Relaxed structures from a DFT study of interstitial Cu at the antiphase boundary on (110) in GaSb (F-43m)

They can include metastable forms, forms that only their symmetry keeps from distorting, and reference structures, such as a clean host or a free molecule. Many lattices were held, and may come from another functional. Learned potentials proposed many of the starting structures, and made any amorphous part.

A periodic cell with the fault and a point defect at one site (1 Cu, 64 Ga and 64 Sb atoms, charge +1), relaxed in r2SCAN:
129
Lattice="8.673 -6.1327 0 8.673 6.1327 0 0 0 34.7238" pbc="T T T"
Ga 6.505 -3.01 1.089
Ga 10.841 -3.009 1.095
Sb 4.337 -1.478 1.078
Sb 8.673 -1.48 1.081
Sb 13.009 -1.479 1.083
Ga 6.503 3.125 1.092
Ga 10.843 3.122 1.086
Sb 8.674 4.651 1.076
Ga 8.672 -6.079 3.247
Sb 6.504 -4.548 3.248
Ga 4.336 0.053 3.25
Sb 6.504 1.584 3.249
Sb 10.841 1.586 3.248
Sb 10.841 -4.55 3.252
Ga 8.673 0.054 3.251
Ga 13.008 0.055 3.253
Ga 6.503 -2.988 5.4
Ga 10.84 -2.988 5.403
Sb 4.335 -1.464 5.421
Sb 8.672 -1.464 5.422
Sb 13.008 -1.464 5.423
Ga 6.503 3.144 5.4
Ga 10.839 3.145 5.4
Sb 8.671 4.669 5.419
Sb 2.166 1.5 7.501
Sb 6.502 1.5 7.499
Sb 10.839 1.501 7.499
Sb 15.175 1.501 7.499
Ga 4.334 -0.049 7.685
Ga 8.671 -0.049 7.685
Ga 13.007 -0.049 7.685
Ga 8.67 6.083 7.683
Ga 4.334 -1.481 9.649
Ga 8.67 -1.481 9.65
Ga 13.007 -1.481 9.65
Ga 8.67 4.651 9.648
Sb 6.502 -3.03 9.834
Sb 10.838 -3.031 9.835
Sb 6.502 3.102 9.833
Sb 10.838 3.102 9.833
Sb 4.333 -0.067 11.911
Sb 8.67 -0.067 11.912
Sb 13.006 -0.067 11.912
Ga 2.165 1.458 11.936
Ga 6.502 1.457 11.933
Ga 10.838 1.458 11.933
Ga 15.174 1.458 11.934
Sb 8.67 6.066 11.91
Sb 6.501 -3.115 14.084
Sb 10.839 -3.115 14.088
Ga 4.333 -1.585 14.083
Ga 8.67 -1.586 14.083
Ga 13.007 -1.585 14.083
Sb 6.502 3.017 14.083
Sb 10.838 3.018 14.083
Ga 8.67 4.548 14.081
Ga 2.165 1.479 16.25
Ga 6.503 1.477 16.242
Ga 10.837 1.478 16.243
Ga 15.174 1.479 16.245
Sb 8.67 6.082 16.25
Sb 4.334 -0.051 16.252
Sb 8.67 -0.054 16.253
Sb 13.006 -0.051 16.251
Sb 6.501 -3.12 18.415
Sb 10.839 -3.118 18.421
Ga 4.333 -1.588 18.41
Ga 8.669 -1.589 18.413
Ga 13.008 -1.59 18.408
Sb 6.503 3.014 18.41
Sb 10.839 3.013 18.412
Ga 8.671 4.544 18.406
Sb 13.007 -0.057 20.58
Sb 4.335 -0.049 20.58
Sb 8.67 -0.05 20.581
Ga 2.167 1.478 20.583
Ga 6.502 1.482 20.569
Ga 10.842 1.476 20.568
Ga 15.169 1.482 20.576
Sb 8.669 6.086 20.576
Ga 4.336 -1.606 22.721
Ga 8.646 -1.592 22.736
Ga 13.012 -1.603 22.733
Ga 8.691 4.474 22.674
Sb 6.496 -3.137 22.758
Sb 10.822 -3.11 22.756
Sb 6.498 2.992 22.755
Sb 10.86 2.977 22.758
Sb 4.352 0.019 24.844
Sb 8.676 0.033 24.848
Sb 13.003 0.028 24.843
Sb 17.307 0.019 24.788
Ga 6.482 -4.531 25.028
Ga 10.881 -4.534 24.979
Ga 6.515 1.583 25.009
Ga 10.842 1.583 25.028
Ga 6.502 -3.129 27.013
Ga 10.846 -3.05 27.013
Ga 6.449 2.963 27.005
Ga 10.864 2.991 27.007
Cu 9.775 -5.326 27.098
Sb 4.337 -1.564 27.195
Sb 8.653 -1.55 27.197
Sb 13.019 -1.554 27.196
Sb 8.66 4.512 27.19
Ga 8.658 -6.058 29.346
Sb 6.496 -4.527 29.285
Ga 4.367 0.051 29.316
Ga 8.685 0.079 29.312
Ga 13.002 0.07 29.325
Sb 6.516 1.602 29.291
Sb 10.848 1.604 29.284
Sb 10.895 -4.501 29.351
Ga 6.5 -3.026 31.479
Ga 10.815 -2.957 31.547
Sb 4.342 -1.486 31.473
Sb 8.646 -1.461 31.469
Sb 13.017 -1.479 31.472
Ga 6.507 3.115 31.472
Ga 10.858 3.103 31.472
Sb 8.69 4.637 31.471
Ga 8.671 -6.079 33.64
Sb 6.506 -4.547 33.643
Ga 4.346 0.055 33.641
Ga 13.012 0.055 33.649
Sb 6.507 1.595 33.642
Sb 10.843 1.585 33.641
Sb 10.842 -4.554 33.652
Ga 8.67 0.061 33.651

A periodic cell with the fault and a point defect at one site (1 Cu, 64 Ga and 64 Sb atoms, charge +1), relaxed in r2SCAN:
129
Lattice="8.673 -6.1327 0 8.673 6.1327 0 0 0 34.7238" pbc="T T T"
Ga 6.505 -3.003 1.101
Ga 10.84 -3.004 1.101
Sb 4.335 -1.476 1.086
Sb 8.673 -1.475 1.087
Sb 13.01 -1.477 1.086
Ga 6.505 3.126 1.094
Ga 10.84 3.126 1.094
Sb 8.672 4.657 1.091
Ga 8.672 -6.075 3.261
Sb 6.504 -4.544 3.256
Sb 10.84 -4.544 3.257
Ga 4.335 0.057 3.256
Ga 8.672 0.06 3.257
Ga 13.009 0.057 3.256
Sb 6.503 1.588 3.253
Sb 10.841 1.589 3.253
Ga 6.504 -2.984 5.408
Ga 10.841 -2.984 5.408
Sb 4.336 -1.46 5.426
Sb 8.672 -1.46 5.425
Sb 13.009 -1.46 5.425
Ga 6.504 3.148 5.406
Ga 10.841 3.148 5.406
Sb 8.672 4.672 5.428
Sb 2.167 1.503 7.504
Sb 6.503 1.503 7.502
Sb 10.841 1.503 7.502
Sb 15.177 1.503 7.504
Ga 4.335 -0.046 7.689
Ga 8.672 -0.045 7.688
Ga 13.009 -0.046 7.689
Ga 8.672 6.087 7.691
Ga 4.336 -1.478 9.653
Ga 8.673 -1.478 9.652
Ga 13.009 -1.478 9.653
Ga 8.673 4.655 9.654
Sb 6.505 -3.027 9.836
Sb 10.841 -3.027 9.837
Sb 6.505 3.106 9.836
Sb 10.841 3.105 9.836
Sb 4.337 -0.063 11.913
Sb 8.673 -0.063 11.911
Sb 13.01 -0.063 11.913
Ga 2.168 1.461 11.936
Ga 6.505 1.461 11.935
Ga 10.842 1.461 11.936
Ga 15.178 1.461 11.936
Sb 8.673 6.07 11.914
Sb 6.504 -3.111 14.084
Sb 10.841 -3.112 14.084
Ga 4.336 -1.581 14.084
Ga 8.672 -1.582 14.081
Ga 13.009 -1.582 14.084
Sb 6.504 3.021 14.083
Sb 10.841 3.022 14.084
Ga 8.672 4.551 14.085
Sb 8.672 -0.047 16.246
Ga 2.166 1.48 16.244
Ga 6.503 1.481 16.243
Ga 10.84 1.481 16.243
Ga 15.176 1.48 16.243
Sb 4.335 -0.048 16.251
Sb 13.008 -0.049 16.251
Sb 8.671 6.084 16.252
Sb 6.503 -3.117 18.41
Sb 10.839 -3.117 18.411
Ga 4.336 -1.587 18.407
Ga 8.671 -1.588 18.401
Ga 13.007 -1.588 18.408
Sb 6.503 3.017 18.41
Sb 10.839 3.017 18.41
Ga 8.671 4.547 18.411
Sb 4.337 -0.05 20.576
Sb 8.672 -0.046 20.567
Sb 13.007 -0.049 20.576
Ga 2.17 1.479 20.568
Ga 6.503 1.483 20.568
Ga 10.841 1.484 20.569
Ga 15.175 1.479 20.567
Sb 8.672 6.085 20.58
Sb 6.499 -3.139 22.748
Sb 10.848 -3.139 22.749
Ga 4.335 -1.606 22.72
Ga 8.673 -1.63 22.689
Ga 13.012 -1.606 22.72
Sb 6.504 2.999 22.749
Sb 10.842 2.999 22.749
Ga 8.673 4.521 22.72
Sb 8.674 -6.111 24.844
Sb 4.342 0.028 24.835
Sb 8.674 0.039 24.769
Sb 13.006 0.029 24.835
Ga 6.508 -4.558 25.003
Ga 10.84 -4.558 25.004
Ga 6.506 1.585 25.005
Ga 10.841 1.585 25.005
Ga 6.48 -3.114 26.968
Ga 10.868 -3.114 26.968
Ga 6.515 2.982 26.993
Ga 10.833 2.982 26.993
Sb 4.322 -1.577 27.172
Sb 13.026 -1.577 27.172
Sb 8.673 -1.469 27.181
Sb 8.674 4.551 27.182
Cu 8.678 -3.977 28.049
Sb 6.449 -4.542 29.328
Sb 10.9 -4.542 29.329
Ga 4.395 0.015 29.29
Ga 12.954 0.015 29.29
Ga 8.675 0.102 29.35
Sb 6.504 1.617 29.284
Sb 10.846 1.618 29.285
Ga 8.674 6.119 29.344
Ga 6.506 -3.002 31.503
Ga 10.842 -3.002 31.504
Sb 4.334 -1.475 31.48
Sb 8.674 -1.481 31.47
Sb 13.014 -1.474 31.481
Ga 6.495 3.109 31.481
Ga 10.853 3.11 31.481
Sb 8.674 4.636 31.511
Ga 8.674 0.056 33.65
Sb 6.506 1.588 33.648
Sb 10.841 1.589 33.647
Ga 8.673 -6.063 33.665
Sb 6.503 -4.54 33.656
Sb 10.844 -4.54 33.656
Ga 4.339 0.062 33.654
Ga 13.008 0.062 33.654

A periodic cell with the fault and a point defect at one site (1 Cu, 64 Ga and 64 Sb atoms, charge +1), relaxed in r2SCAN:
129
Lattice="8.673 -6.1327 0 8.673 6.1327 0 0 0 34.7238" pbc="T T T"
Ga 6.505 -3.016 1.089
Ga 10.842 -3.016 1.089
Sb 4.337 -1.486 1.082
Sb 8.673 -1.487 1.089
Sb 13.01 -1.486 1.082
Ga 6.506 3.118 1.089
Ga 10.841 3.118 1.089
Sb 8.673 4.648 1.08
Ga 8.674 -6.082 3.248
Sb 6.505 -4.553 3.249
Sb 10.842 -4.553 3.249
Ga 4.338 0.05 3.25
Ga 13.01 0.05 3.25
Sb 6.505 1.581 3.249
Sb 10.842 1.581 3.249
Ga 8.674 0.051 3.254
Ga 6.506 -2.99 5.398
Ga 10.842 -2.99 5.398
Sb 4.338 -1.466 5.421
Sb 8.674 -1.466 5.423
Sb 13.01 -1.466 5.421
Ga 6.506 3.143 5.398
Ga 10.842 3.143 5.398
Sb 8.674 4.667 5.419
Sb 2.169 1.5 7.498
Sb 6.506 1.5 7.498
Sb 10.842 1.5 7.498
Sb 15.179 1.5 7.498
Ga 4.337 -0.049 7.682
Ga 8.674 -0.049 7.683
Ga 13.01 -0.049 7.682
Ga 8.674 6.084 7.68
Ga 4.337 -1.48 9.646
Ga 8.674 -1.479 9.648
Ga 13.01 -1.48 9.646
Ga 8.674 4.653 9.644
Sb 6.506 -3.028 9.83
Sb 10.842 -3.029 9.83
Sb 6.506 3.104 9.83
Sb 10.842 3.104 9.83
Sb 4.337 -0.063 11.907
Sb 8.674 -0.063 11.909
Sb 13.01 -0.063 11.907
Ga 2.169 1.461 11.929
Ga 6.505 1.461 11.929
Ga 10.842 1.461 11.929
Ga 15.178 1.461 11.929
Sb 8.674 6.07 11.905
Sb 6.505 -3.11 14.079
Sb 10.842 -3.11 14.079
Ga 4.336 -1.58 14.078
Ga 8.673 -1.581 14.079
Ga 13.01 -1.58 14.078
Sb 6.505 3.022 14.079
Sb 10.842 3.022 14.079
Ga 8.673 4.551 14.074
Sb 4.336 -0.045 16.246
Sb 8.673 -0.047 16.248
Sb 13.009 -0.045 16.246
Ga 2.168 1.484 16.238
Ga 6.505 1.483 16.239
Ga 10.84 1.483 16.239
Ga 15.177 1.484 16.238
Sb 8.673 6.088 16.24
Sb 6.503 -3.109 18.406
Sb 10.841 -3.109 18.406
Ga 4.332 -1.583 18.402
Ga 8.672 -1.58 18.408
Ga 13.012 -1.583 18.402
Sb 6.505 3.019 18.408
Sb 10.839 3.019 18.408
Ga 8.672 4.551 18.395
Sb 4.334 -0.045 20.573
Sb 8.672 -0.046 20.583
Sb 13.009 -0.044 20.573
Ga 2.177 1.497 20.567
Ga 6.502 1.484 20.566
Ga 10.841 1.484 20.565
Ga 15.166 1.497 20.567
Sb 8.671 6.11 20.554
Ga 8.671 4.483 22.627
Ga 4.323 -1.589 22.723
Ga 8.671 -1.598 22.734
Ga 13.02 -1.588 22.723
Sb 6.497 -3.118 22.751
Sb 10.846 -3.117 22.751
Sb 6.492 2.991 22.753
Sb 10.85 2.991 22.753
Sb 8.671 0.043 24.84
Sb 8.672 6.074 24.812
Sb 4.35 0.029 24.857
Sb 12.993 0.029 24.857
Ga 6.469 -4.55 24.992
Ga 10.874 -4.549 24.993
Ga 6.511 1.607 25.031
Ga 10.832 1.607 25.031
Cu 8.669 -3.831 26.016
Ga 6.511 2.993 27.021
Ga 10.832 2.993 27.021
Ga 6.471 -3.119 27.058
Ga 10.872 -3.119 27.057
Sb 4.321 -1.564 27.195
Sb 13.022 -1.563 27.195
Sb 8.672 -1.477 27.239
Sb 8.672 4.556 27.213
Ga 8.672 -6.069 29.319
Sb 6.498 -4.549 29.3
Sb 10.846 -4.549 29.3
Ga 4.347 0.055 29.329
Ga 12.997 0.055 29.329
Sb 6.492 1.608 29.299
Sb 10.851 1.608 29.299
Ga 8.672 0.116 29.423
Ga 6.494 -3.03 31.484
Ga 10.851 -3.03 31.483
Sb 4.336 -1.489 31.479
Sb 8.672 -1.51 31.498
Sb 13.008 -1.489 31.479
Ga 6.503 3.116 31.486
Ga 10.842 3.116 31.486
Sb 8.672 4.645 31.47
Ga 8.673 -6.085 33.644
Sb 6.504 -4.556 33.646
Sb 10.842 -4.556 33.646
Ga 4.339 0.051 33.649
Ga 13.006 0.051 33.649
Sb 6.506 1.581 33.644
Sb 10.839 1.581 33.644
Ga 8.673 0.049 33.657
